Relaxed structures: Ru(0001) on LaAlO3(10−10) (rhombohedral perovskite structure)

The metal film is strained to fit the substrate, and the learned potential PET-MAD placed it. DFT then relaxed the substrate's upper half and the film's two nearest planes, with the rest of the film rigid.

The substrate's slab alone (12 Al, 12 La and 36 O atoms), relaxed in r2SCAN+rVV10:
60
Lattice="-2.028 4.9542 0 -12.1024 -4.9542 0 0 0 29.2495" pbc="T T F"
O -9.143 -3.412 5.501
O -4.887 3.45 5.5
La -1.154 -0.43 6.414
La -9.204 1.975 6.414
O -8.427 -0.256 6.62
O -2.165 1.704 6.619
Al -4.099 -1.662 6.667
Al -12.167 0.79 6.667
O -12.676 -0.862 6.94
O -5.618 -0.837 6.94
O -11.534 -3.302 7.31
O -6.52 1.701 7.312
Al -7.066 -0.016 7.87
Al -1.026 2.49 7.869
La -10.05 -1.262 8.011
La -4.028 1.285 8.011
O -3.108 -1.03 8.05
O -11.018 1.033 8.05
O -7.554 -1.738 8.636
O -2.582 3.373 8.636
O -8.498 0.82 8.993
O -1.46 0.888 8.992
O -12.173 -1.861 9.473
O -5.961 0.223 9.473
La -11.146 -4.558 9.594
Al -2.006 -0.817 9.596
Al -10.082 1.654 9.596
La -7.12 2.866 9.595
O -9.612 -2.408 10.194
O -4.518 2.408 10.194
O -3.478 -0.042 10.493
O -10.588 0.069 10.493
Al -11.103 -1.662 11.062
La -8.02 -0.386 11.054
Al -5.059 0.831 11.063
La -1.965 2.083 11.053
O -7.15 -2.687 11.174
O -2.959 4.333 11.173
O -11.653 -3.367 11.652
O -6.646 1.661 11.652
O -12.552 -0.893 12.02
O -5.552 -0.734 12.02
O -9.999 -1.465 12.611
O -4.133 1.465 12.611
La -3.062 -1.208 12.652
La -11.11 1.191 12.652
Al -6.045 -2.458 12.781
Al -14.113 -0.01 12.78
O -8.625 0.779 13.333
O -1.579 0.828 13.333
O -7.489 -1.632 13.719
O -2.461 3.343 13.719
O -10.955 -4.175 14.036
Al -9.012 -0.812 13.984
Al -2.971 1.691 13.984
O -6.715 2.725 14.036
La -11.957 -2.044 14.245
La -5.935 0.505 14.245
O -10.257 -0.946 15.145
O -3.952 0.912 15.144

The strained film alone (48 Ru atoms), relaxed in r2SCAN+rVV10:
48
Lattice="-2.028 4.9542 0 -12.1024 -4.9542 0 0 0 29.2495" pbc="T T F"
Ru -8.925 -2.862 17.337
Ru -11.449 -2.449 17.337
Ru -4.891 -1.21 17.337
Ru -7.415 -0.797 17.337
Ru -9.939 -0.384 17.337
Ru -12.463 0.028 17.337
Ru -0.857 0.441 17.337
Ru -3.381 0.854 17.337
Ru -5.905 1.267 17.337
Ru -8.429 1.68 17.337
Ru -1.871 2.918 17.337
Ru -4.395 3.331 17.337
Ru -10.297 -3.423 19.449
Ru -12.821 -3.01 19.449
Ru -6.263 -1.772 19.449
Ru -8.787 -1.359 19.449
Ru -11.311 -0.946 19.449
Ru -13.835 -0.533 19.449
Ru -2.229 -0.12 19.449
Ru -4.753 0.292 19.449
Ru -7.277 0.705 19.449
Ru -9.801 1.118 19.449
Ru -3.243 2.357 19.449
Ru -5.767 2.77 19.449
Ru -8.922 -2.86 21.62
Ru -11.446 -2.447 21.62
Ru -4.888 -1.208 21.62
Ru -7.412 -0.796 21.62
Ru -9.936 -0.383 21.62
Ru -12.46 0.03 21.62
Ru -0.853 0.443 21.62
Ru -3.377 0.856 21.62
Ru -5.902 1.269 21.62
Ru -8.426 1.681 21.62
Ru -1.867 2.92 21.62
Ru -4.391 3.333 21.62
Ru -10.266 -3.41 23.747
Ru -12.79 -2.998 23.747
Ru -6.232 -1.759 23.747
Ru -8.756 -1.346 23.747
Ru -11.28 -0.933 23.747
Ru -13.805 -0.52 23.747
Ru -2.198 -0.108 23.747
Ru -4.722 0.305 23.747
Ru -7.246 0.718 23.747
Ru -9.77 1.131 23.747
Ru -3.212 2.369 23.747
Ru -5.736 2.782 23.747
